Relaxed surfaces of Ba3Pt7B2 (R-3m)

Miller indices refer to the conventional cell with roughly a = 5.8 Å, c = 23.9 Å. A slab's termination, or an adsorbate's site, needn't be the most stable one. Unless it was free, the lattice is the bulk crystal's, which may come from another functional.

A (10-14) slab with H added as an adsorbate (4 B, 6 Ba, 1 H and 14 Pt atoms), relaxed in RPBE with the first 12 atoms held:
25
Lattice="5.7812 0 0 0 10.427 0 0 0 22.9129" pbc="T T F"
Ba 0 5.352 6.578
Ba 2.891 0.958 7.304
B 0 9.893 7.392
Pt 0 1.605 7.528
Pt 1.472 8.364 7.589
Pt 4.31 8.364 7.589
Pt 2.891 5.989 8.158
Pt 1.447 3.513 9.209
Pt 4.334 3.513 9.209
Pt 0 10.052 9.507
B 0 1.955 9.673
Ba 0 6.483 9.972
Ba 2.89 8.819 10.465
B 2.89 2.931 10.797
Pt 2.892 5.106 10.96
Pt 1.447 1.364 11.201
Pt 4.339 1.367 11.205
Pt 0.009 9.4 12.306
Pt 1.399 7.006 12.818
Pt 4.372 7.02 12.813
B 2.891 5.533 13.018
Pt 2.89 3.372 13.051
Ba 5.781 3.959 13.153
Ba 2.903 10.095 13.862
H 2.885 2.659 14.547

A (10-14) slab with H added as an adsorbate (4 B, 6 Ba, 1 H and 14 Pt atoms), relaxed in RPBE with the first 12 atoms held:
25
Lattice="5.7812 0 0 0 10.427 0 0 0 22.9129" pbc="T T F"
Ba 0 5.352 6.578
Ba 2.891 0.958 7.304
B 0 9.893 7.392
Pt 0 1.605 7.528
Pt 1.472 8.364 7.589
Pt 4.31 8.364 7.589
Pt 2.891 5.989 8.158
Pt 1.447 3.513 9.209
Pt 4.334 3.513 9.209
Pt 0 10.052 9.507
B 0 1.955 9.673
Ba 0 6.483 9.972
Ba 2.891 8.781 10.454
B 2.89 2.889 10.741
Pt 2.89 5.182 10.929
Pt 1.441 1.311 11.205
Pt 4.339 1.312 11.204
Pt 0.003 9.386 12.303
Pt 2.889 3.191 12.908
Pt 1.457 6.88 12.853
Pt 4.323 6.881 12.853
B 2.89 5.315 13.04
Ba 5.78 3.845 13.095
H 5.78 8.003 13.456
Ba 2.891 10.1 13.858

A (10-14) slab with OH added as an adsorbate (4 B, 6 Ba, 1 H, 1 O and 14 Pt atoms), relaxed in RPBE with the first 12 atoms held:
26
Lattice="5.7812 0 0 0 10.427 0 0 0 22.9129" pbc="T T F"
Ba 0 5.352 6.578
Ba 2.891 0.958 7.304
B 0 9.893 7.392
Pt 0 1.605 7.528
Pt 1.472 8.364 7.589
Pt 4.31 8.364 7.589
Pt 2.891 5.989 8.158
Pt 1.447 3.513 9.209
Pt 4.334 3.513 9.209
Pt 0 10.052 9.507
B 0 1.955 9.673
Ba 0 6.483 9.972
Ba 2.89 8.802 10.442
B 2.891 2.947 10.812
Pt 1.43 1.314 11.142
Pt 4.354 1.314 11.144
Pt 2.889 4.996 11.408
Pt 5.778 9.458 12.312
Pt 1.378 7.117 12.763
Pt 4.4 7.113 12.765
Ba 0.002 3.848 12.981
Pt 2.893 2.487 13.097
B 2.886 5.787 13.379
Ba 2.889 9.88 13.974
O 2.879 5.074 14.629
H 2.869 5.706 15.367

A (10-14) slab (4 B, 6 Ba and 14 Pt atoms), relaxed in RPBE with the first 12 atoms held:
24
Lattice="5.7812 0 0 0 10.427 0 0 0 22.9129" pbc="T T F"
Ba 0 5.352 6.578
Ba 2.891 0.958 7.304
B 0 9.893 7.392
Pt 0 1.605 7.528
Pt 1.472 8.364 7.589
Pt 4.31 8.364 7.589
Pt 2.891 5.989 8.158
Pt 1.447 3.513 9.209
Pt 4.334 3.513 9.209
Pt 0 10.052 9.507
B 0 1.955 9.673
Ba 0 6.483 9.972
Ba 2.892 8.777 10.441
B 2.894 2.881 10.748
Pt 2.885 5.202 10.908
Pt 1.442 1.322 11.208
Pt 4.341 1.318 11.213
Pt 0.012 9.264 12.255
Pt 1.425 6.893 12.819
Pt 4.367 6.893 12.822
Pt 2.896 3.228 12.892
B 2.899 5.362 13.021
Ba 0.005 3.882 13.133
Ba 2.923 9.91 13.835

A (0001) slab with H added as an adsorbate (4 B, 6 Ba, 1 H and 14 Pt atoms), relaxed in RPBE with the first 15 atoms held:
25
Lattice="5.7812 0 0 0 10.0133 0 0 0 23.81" pbc="T T F"
Pt 0 9.933 6.866
Ba 2.891 1.298 6.963
Ba 0 6.892 7.077
Pt 0 1.654 9.146
Pt 1.443 4.17 9.119
Pt 4.339 4.17 9.119
Pt 2.891 6.651 9.147
Pt 1.446 9.147 9.195
Pt 4.335 9.147 9.195
B 0 3.31 10.552
B 2.891 4.987 10.61
Ba 2.891 1.669 10.655
Ba 0 6.676 10.655
B 2.891 8.364 10.7
B 0 0.027 10.758
Pt 1.435 4.2 12.129
Pt 4.343 4.198 12.128
Pt 0.002 1.712 12.167
Pt 2.892 6.691 12.162
Pt 1.44 9.188 12.184
Pt 4.34 9.191 12.184
Ba 5.777 6.426 14.267
Ba 2.887 2.096 14.397
Pt 5.778 3.403 14.508
H 5.777 3.292 16.125

A (0001) slab with OH added as an adsorbate (4 B, 6 Ba, 1 H, 1 O and 14 Pt atoms), relaxed in RPBE with the first 15 atoms held:
26
Lattice="5.7812 0 0 0 10.0133 0 0 0 23.81" pbc="T T F"
Pt 0 9.933 6.866
Ba 2.891 1.298 6.963
Ba 0 6.892 7.077
Pt 0 1.654 9.146
Pt 1.443 4.17 9.119
Pt 4.339 4.17 9.119
Pt 2.891 6.651 9.147
Pt 1.446 9.147 9.195
Pt 4.335 9.147 9.195
B 0 3.31 10.552
B 2.891 4.987 10.61
Ba 2.891 1.669 10.655
Ba 0 6.676 10.655
B 2.891 8.364 10.7
B 0 0.027 10.758
Pt 0.004 1.701 12.128
Pt 1.442 4.232 12.094
Pt 4.338 4.235 12.095
Pt 2.897 6.709 12.136
Pt 1.434 9.164 12.169
Pt 4.354 9.165 12.167
Pt 5.763 3.447 14.352
Ba 0.247 6.657 14.492
H 2.957 6.62 14.795
Ba 2.869 3.609 15.169
O 2.583 6.141 15.567

A (0001) slab with OH added as an adsorbate (4 B, 6 Ba, 1 H, 1 O and 14 Pt atoms), relaxed in RPBE with the first 15 atoms held:
26
Lattice="5.7812 0 0 0 10.0133 0 0 0 23.81" pbc="T T F"
Pt 0 9.933 6.866
Ba 2.891 1.298 6.963
Ba 0 6.892 7.077
Pt 0 1.654 9.146
Pt 1.443 4.17 9.119
Pt 4.339 4.17 9.119
Pt 2.891 6.651 9.147
Pt 1.446 9.147 9.195
Pt 4.335 9.147 9.195
B 0 3.31 10.552
B 2.891 4.987 10.61
Ba 2.891 1.669 10.655
Ba 0 6.676 10.655
B 2.891 8.364 10.7
B 0 0.027 10.758
Pt 0 1.703 12.13
Pt 1.442 4.234 12.094
Pt 4.339 4.234 12.094
Pt 2.891 6.709 12.13
Pt 1.428 9.162 12.168
Pt 4.353 9.162 12.168
Pt 0 3.471 14.36
Ba 0 6.634 14.537
H 2.891 6.667 14.587
Ba 2.891 3.672 15.174
O 2.891 6.218 15.466

A (0001) slab (4 B, 6 Ba and 14 Pt atoms), relaxed in RPBE with the first 15 atoms held:
24
Lattice="5.7812 0 0 0 10.0133 0 0 0 23.81" pbc="T T F"
Pt 0 9.933 6.866
Ba 2.891 1.298 6.963
Ba 0 6.892 7.077
Pt 0 1.654 9.146
Pt 1.443 4.17 9.119
Pt 4.339 4.17 9.119
Pt 2.891 6.651 9.147
Pt 1.446 9.147 9.195
Pt 4.335 9.147 9.195
B 0 3.31 10.552
B 2.891 4.987 10.61
Ba 2.891 1.669 10.655
Ba 0 6.676 10.655
B 2.891 8.364 10.7
B 0 0.027 10.758
Pt 1.447 4.203 12.115
Pt 4.335 4.203 12.115
Pt 0 1.683 12.166
Pt 2.891 6.698 12.166
Pt 1.443 9.18 12.19
Pt 4.338 9.18 12.19
Ba 5.78 6.455 14.239
Ba 2.891 2.034 14.346
Pt 0.002 3.42 14.443

A (10-14) slab (6 B, 9 Ba and 21 Pt atoms), relaxed in r2SCAN:
36
Lattice="5.6995 0 0 0 10.2849 0 0 0 26.6192" pbc="T T F"
Ba 0 5.308 7.868
Ba 2.85 0.984 8.56
B 0 9.796 8.551
Pt 0 1.656 8.69
Pt 1.467 8.272 8.827
Pt 4.233 8.272 8.827
Pt 2.85 5.942 9.538
Pt 1.45 3.53 10.443
Pt 4.249 3.53 10.443
Pt 0 9.953 10.629
B 0 1.94 10.783
Ba 0 6.595 11.174
Ba 2.85 8.649 11.671
B 2.85 2.874 12.056
Pt 1.433 1.264 12.32
Pt 4.267 1.264 12.32
Pt 2.85 5.101 12.35
Ba 0 3.968 13.31
Pt 0 9.11 13.31
Pt 2.85 2.835 14.27
Pt 1.433 6.672 14.299
Pt 4.267 6.672 14.299
B 2.85 5.062 14.563
Ba 2.85 9.572 14.949
Ba 0 1.341 15.445
B 0 5.996 15.836
Pt 0 8.268 15.99
Pt 1.45 4.406 16.177
Pt 4.249 4.406 16.177
Pt 2.85 1.994 17.081
Pt 1.467 9.949 17.792
Pt 4.233 9.949 17.792
Pt 0 6.28 17.93
Ba 2.85 6.952 18.059
B 0 8.425 18.069
Ba 0 2.628 18.751

A (10-14) slab with Ba2 beyond the crystal's formula (12 B, 20 Ba and 42 Pt atoms), relaxed in r2SCAN:
74
Lattice="10.2849 0 0 0 11.399 0 0 0 27.7393" pbc="T T F"
Ba 2.875 0 8.132
Ba 4.708 3.327 8.383
Ba 4.708 8.072 8.383
B 9.016 2.874 9.071
Ba 0.297 5.7 9.081
B 9.016 8.525 9.071
Pt 0.858 2.74 9.172
Pt 0.858 8.659 9.172
Pt 7.345 1.496 9.37
Pt 7.549 4.357 9.354
Pt 7.549 7.042 9.354
Pt 7.345 9.903 9.37
Ba 10.024 0 9.639
Pt 5.132 0 10.062
Pt 5.181 5.7 10.19
Pt 2.724 1.403 10.978
Pt 2.717 4.287 10.997
Pt 2.717 7.112 10.997
Pt 2.724 9.996 10.978
Pt 9.159 2.872 11.166
Pt 9.159 8.527 11.166
B 1.129 2.848 11.289
B 1.129 8.551 11.289
Ba 5.781 2.857 11.755
Ba 5.781 8.542 11.755
Ba 7.865 5.7 12.239
Ba 7.721 0 12.291
B 2.053 0 12.591
B 2.075 5.7 12.6
Pt 4.285 0 12.912
Pt 0.446 1.42 12.858
Pt 0.472 4.28 12.867
Pt 4.288 5.7 12.933
Pt 0.472 7.119 12.867
Pt 0.446 9.979 12.858
Ba 3.158 2.85 13.87
Pt 8.301 2.85 13.87
Ba 3.158 8.549 13.87
Pt 8.301 8.549 13.87
Pt 2.029 0 14.806
Pt 2.032 5.7 14.827
Pt 5.845 1.419 14.873
Pt 5.871 4.28 14.881
Pt 5.871 7.119 14.881
Pt 5.845 9.98 14.873
B 4.242 0 15.14
B 4.264 5.7 15.149
Ba 8.881 5.7 15.448
Ba 8.737 0 15.501
Ba 0.536 2.842 15.984
Ba 0.536 8.557 15.984
B 5.188 2.852 16.45
B 5.188 8.547 16.45
Pt 7.443 2.828 16.573
Pt 7.443 8.571 16.573
Pt 3.6 1.412 16.742
Pt 3.6 9.987 16.742
Pt 3.593 4.297 16.761
Pt 3.593 7.102 16.761
Pt 1.136 0 17.549
Pt 1.184 5.7 17.678
Ba 6.578 5.7 18.101
Pt 9.053 1.342 18.386
Pt 9.257 4.204 18.369
Pt 9.257 7.195 18.369
Pt 9.053 10.057 18.386
Pt 5.458 2.959 18.568
Pt 5.458 8.44 18.568
Ba 6.02 0 18.659
B 7.586 2.826 18.668
B 7.586 8.573 18.668
Ba 1.609 2.372 19.356
Ba 1.609 9.027 19.356
Ba 3.441 5.7 19.607

A (10-14) slab with B2BaPt7 beyond the crystal's formula (12 B, 16 Ba and 42 Pt atoms), relaxed in r2SCAN:
70
Lattice="10.2849 0 0 0 11.399 0 0 0 26.6192" pbc="T T F"
Ba 5.365 0 7.843
Ba 1.024 2.837 8.39
Ba 1.024 8.563 8.39
B 9.902 0 8.533
B 9.774 5.7 8.595
Pt 1.732 0 8.71
Pt 8.363 1.423 8.819
Pt 8.388 4.151 8.816
Pt 1.597 5.7 8.804
Pt 8.388 7.248 8.816
Pt 8.363 9.976 8.819
Pt 5.999 2.655 9.585
Pt 5.999 8.744 9.585
Pt 3.53 1.449 10.461
Pt 3.391 4.215 10.487
Ba 6.281 5.7 10.508
Pt 3.391 7.184 10.487
Pt 3.53 9.95 10.461
Pt 9.992 0 10.635
Pt 9.935 5.7 10.707
B 1.944 0 10.819
B 1.861 5.7 10.908
Ba 6.63 0 11.193
Ba 8.635 2.887 11.659
Ba 8.635 8.512 11.659
B 2.853 2.858 12.089
B 2.853 8.541 12.089
Pt 1.262 1.444 12.336
Pt 5.097 2.859 12.327
Pt 5.097 8.54 12.327
Pt 1.262 9.955 12.336
Pt 1.218 4.286 12.463
Pt 1.218 7.113 12.463
Ba 3.968 0 13.31
Pt 9.11 0 13.31
Ba 3.968 5.7 13.31
Pt 9.11 5.7 13.31
Pt 6.718 4.286 14.156
Pt 6.718 7.113 14.156
Pt 6.674 1.444 14.283
Pt 2.839 2.859 14.293
Pt 2.839 8.54 14.293
Pt 6.674 9.955 14.283
B 5.083 2.858 14.53
B 5.083 8.541 14.53
Ba 9.586 2.887 14.961
Ba 9.586 8.512 14.961
Ba 1.306 0 15.426
B 6.075 5.7 15.711
B 5.992 0 15.8
Pt 8.286 5.7 15.912
Pt 8.229 0 15.984
Pt 4.545 4.215 16.132
Ba 1.655 5.7 16.111
Pt 4.545 7.184 16.132
Pt 4.406 1.449 16.158
Pt 4.406 9.95 16.158
Pt 1.937 2.655 17.034
Pt 1.937 8.744 17.034
Pt 9.858 1.423 17.8
Pt 9.833 4.151 17.804
Pt 6.339 5.7 17.815
Pt 9.833 7.248 17.804
Pt 9.858 9.976 17.8
Pt 6.204 0 17.91
B 8.447 5.7 18.024
B 8.319 0 18.087
Ba 6.912 2.837 18.229
Ba 6.912 8.563 18.229
Ba 2.571 0 18.776

A (10-14) slab with B2Ba4Pt6 beyond the crystal's formula (6 B, 10 Ba and 20 Pt atoms), relaxed in r2SCAN:
36
Lattice="5.6995 0 0 0 10.2849 0 0 0 27.1792" pbc="T T F"
Ba 0 0.212 7.529
Pt 2.85 9.165 8.932
Pt 1.429 2.546 8.982
Pt 4.27 2.546 8.982
Ba 2.85 5.541 8.993
B 2.85 0.968 9.2
Ba 0 7.758 10.086
B 0 2.004 10.529
Pt 0 4.332 10.698
Pt 1.414 0.342 10.821
Pt 4.285 0.342 10.821
Ba 2.85 3.199 11.691
Pt 2.85 8.212 11.664
Pt 1.448 5.877 12.6
Pt 4.251 5.877 12.6
Pt 0 2.058 12.687
B 0 4.281 12.91
Ba 0 8.904 13.36
Ba 2.85 0.571 13.82
B 2.85 5.194 14.27
Pt 2.85 7.418 14.492
Pt 1.402 3.598 14.579
Pt 4.298 3.598 14.579
Pt 0 1.264 15.515
Ba 0 6.276 15.488
Pt 1.435 9.134 16.359
Pt 4.264 9.134 16.359
Pt 2.85 5.143 16.481
B 2.85 7.472 16.65
Ba 2.85 1.717 17.094
B 0 8.508 17.979
Pt 0 0.31 18.247
Ba 0 3.934 18.186
Pt 1.42 6.929 18.197
Pt 4.279 6.929 18.197
Ba 2.85 9.264 19.651
